Computed properties of CaAuBiSe3 (P21/m)

The starting structure is a guess, made by putting other elements into a known structure and scaling its cell.

Structure relaxed by PBEsol in the program GPAW. Also run on that structure: the hybrid HSE06 (VASP) and r2SCAN (VASP). Relaxed separately: the machine-learned potential PET-OMAD-S.

Computing times, on virtual CPUs of a shared Intel Xeon server
Method | k-points | One run
PBEsol (GPAW) | 3×6×3 | 4 min on 2 CPUs
r2SCAN (VASP) | 3×6×3 | not given
HLE17 (VASP) | 3×6×3 | not given
HSE06 (VASP) | 2×4×2 | not given
HSEsol (VASP) | 2×4×2 | not given
PET-OMAD-S | n/a | under 1 s on 1 CPU
One run is the wall time to compute the 12-atom cell from scratch, at fixed geometry with those k-points, plus any analysis of its bands, orbitals and charges, which differs between methods.

Spin-orbit coupling is left out of the properties listed below, though the crystal holds Bi.

data_CaAuBiSe3
_symmetry_space_group_name_H-M 'P21/m'
_symmetry_Int_Tables_number 11
_cell_length_a 7.703
_cell_length_b 4.03
_cell_length_c 9.721
_cell_angle_alpha 90
_cell_angle_beta 102.21
_cell_angle_gamma 90
loop_
_atom_site_label
_atom_site_fract_x
_atom_site_fract_y
_atom_site_fract_z
Ca1 0.2371 0.75 0.3017
Se1 0.9642 0.25 0.1558
Se2 0.4126 0.25 0.1437
Se3 0.3115 0.25 0.5309
Au1 0.1013 0.75 0.5881
Bi1 0.3073 0.25 0.8421

Property | Method and value
Band gap (eV) | PBEsol gives 0.00, HSE06 gives 0.67, r2SCAN gives 0.15
Formation energy (eV/atom) | PBEsol gives −0.746, PET-OMAD-S gives −0.749
Volume per atom (Å³) | PBEsol gives 24.58, PET-OMAD-S gives 24.60
Bulk modulus (GPa) | PET-OMAD-S gives 45

It has no band gap in PBEsol.

At 0 K, PET-OMAD-S finds no imaginary vibration in a supercell of 24 atoms.